Relaxed point defects in BiTb7O12 (Pa-3)

Each is one defect in a periodic cell, named by the atoms that it adds and removes. Nearby atoms may have rearranged, and its site needn't be the most stable one. Unless it was free, the lattice is the bulk crystal's, which may come from another functional.

One interstitial O atom (Bi8O97Tb56, charge -2), relaxed in r2SCAN:
161
Lattice="10.7278 10.7278 0 10.7278 0 -10.7278 0 10.7278 -10.7278" pbc="T T T"
Bi 10.896 10.896 -21.288
O 19.883 20.012 -20.27
O 12.169 12.169 -20.014
O 17.207 17.643 -20.031
O 14.655 14.975 -19.886
Tb 8.362 10.722 -18.77
Tb 18.427 16.096 -18.771
Tb 10.867 13.278 -18.543
Tb 16.091 18.761 -18.434
O 14.716 17.155 -17.601
O 17.498 20.332 -17.627
O 14.975 12.297 -17.527
O 17.154 14.582 -17.467
O 9.679 9.194 -17.435
O 12.153 11.707 -17.4
O 12.297 14.656 -17.209
O 9.234 12.092 -17.146
O 17.613 17.468 -17.134
Tb 8.056 8.38 -16.092
Tb 10.716 10.727 -16.055
Tb 13.392 13.051 -16.066
Tb 18.761 13.749 -16.092
Bi 10.723 16.046 -16.128
Tb 16.085 16.085 -16.098
Tb 13.412 18.428 -16.087
O 9.185 6.773 -14.988
O 12.248 9.333 -15.008
O 6.918 12.142 -14.999
O 17.643 12.151 -14.976
O 14.582 14.717 -15.029
O 6.467 9.185 -14.683
O 9.616 14.533 -14.678
O 20.332 14.557 -14.685
O 15.049 17.613 -14.715
O 11.775 12.241 -14.649
O 17.468 15.049 -14.57
O 12.142 6.456 -14.537
O 9.335 9.651 -14.539
O 14.677 11.83 -14.543
O 12.151 17.207 -14.54
Tb 16.096 13.412 -13.756
Tb 10.728 8.049 -13.746
Tb 8.38 5.364 -13.4
Tb 7.71 10.728 -13.407
Tb 13.07 10.721 -13.41
Tb 18.45 10.74 -13.395
Tb 8.381 16.093 -13.405
Tb 13.749 16.092 -13.422
Tb 10.722 2.686 -13.093
Tb 5.363 8.056 -13.076
Tb 16.093 8.05 -13.075
Tb 10.731 13.423 -13.061
O 6.773 6.468 -12.271
O 4.021 9.679 -12.262
O 14.714 9.673 -12.25
O 9.317 11.841 -12.279
O 20.012 11.913 -12.3
O 12.092 4.309 -12.221
O 12.113 15.038 -12.248
O 11.913 19.883 -12.17
O 9.651 6.917 -12.12
O 11.841 9.176 -12.138
O 6.447 12.248 -12.123
O 17.109 12.236 -12.111
O 14.983 14.539 -12.142
O 9.676 17.612 -12.107
O 14.556 17.498 -11.851
O 9.193 4.02 -11.776
O 14.532 6.777 -11.839
O 6.917 9.335 -11.805
O 17.612 9.349 -11.779
O 12.274 12.138 -11.816
O 9.206 14.713 -11.783
Tb 18.747 13.082 -10.757
Bi 16.046 5.327 -10.733
Bi 5.365 5.367 -10.722
Tb 10.727 5.4 -10.74
Tb 8.049 7.71 -10.727
Tb 2.686 8.362 -10.733
Tb 13.423 8.394 -10.724
Tb 5.4 10.716 -10.729
Bi 10.726 10.727 -10.729
Tb 16.091 10.724 -10.73
Tb 8.045 13.07 -10.735
Tb 13.402 13.75 -10.722
Tb 10.726 16.091 -10.732
Tb 8.061 18.449 -10.715
Tb 13.278 2.913 -10.588
O 12.241 6.806 -9.681
O 14.561 12.106 -9.682
O 4.056 12.154 -9.749
O 12.255 17.42 -9.691
O 6.897 3.958 -9.614
O 9.177 9.317 -9.614
O 6.913 14.677 -9.625
O 4.309 9.234 -9.363
O 11.773 14.561 -9.35
O 9.461 1.559 -9.307
O 11.706 4.056 -9.302
O 6.456 6.918 -9.313
O 15.038 9.208 -9.342
O 9.639 12.275 -9.318
O 9.333 6.448 -9.208
O 1.421 9.461 -9.169
O 12.138 9.639 -9.182
O 6.806 11.775 -9.214
O 17.42 11.764 -9.2
O 14.67 14.976 -9.177
O 9.344 17.109 -9.22
Tb 10.721 8.046 -8.385
Tb 5.389 13.392 -8.405
Tb 16.093 13.4 -8.385
Tb 10.699 18.747 -8.374
Tb 2.913 10.867 -8.177
Tb 13.05 5.389 -8.063
Tb 13.75 10.734 -8.054
Tb 13.07 16.093 -8.055
Tb 7.719 5.365 -8.035
Tb 8.394 10.731 -8.033
Tb 5.328 8.068 -7.718
Tb 10.734 13.402 -7.706
O 9.328 4.257 -6.92
O 3.981 6.418 -6.887
O 6.777 9.616 -6.923
O 12.105 11.773 -6.895
O 9.314 14.983 -6.917
O 1.114 6.896 -6.77
O 11.83 6.913 -6.779
O 14.976 12.278 -6.785
O 6.418 3.841 -6.746
O 9.673 9.206 -6.742
O 3.808 9.328 -6.47
O 14.539 9.314 -6.472
O 12.278 14.67 -6.479
O 6.876 6.744 -6.416
O 9.207 12.113 -6.417
Bi 5.367 0.006 -5.363
Tb 8.068 3.009 -5.399
Bi 0.006 5.366 -5.361
Tb 5.363 5.363 -5.364
Tb 2.692 7.719 -5.363
Tb 8.05 8.38 -5.363
Bi 5.327 10.723 -5.41
Tb 10.724 10.726 -5.365
Tb 13.4 13.07 -5.363
O 3.841 3.982 -4.31
O 9.178 6.772 -4.258
O 12.236 9.345 -4.346
O 4.311 6.876 -3.984
O 6.47 9.178 -3.956
O 11.764 12.255 -4.035
O 6.744 4.311 -3.852
O 3.958 1.114 -3.832
O 9.349 9.676 -3.843
Tb 5.365 2.692 -3.009
Tb 10.74 8.061 -3.006
Tb 3.009 5.328 -2.66
Tb 13.082 10.698 -2.709
O 6.771 6.47 -1.549
O 4.258 3.807 -1.401
O 1.559 1.421 -1.267
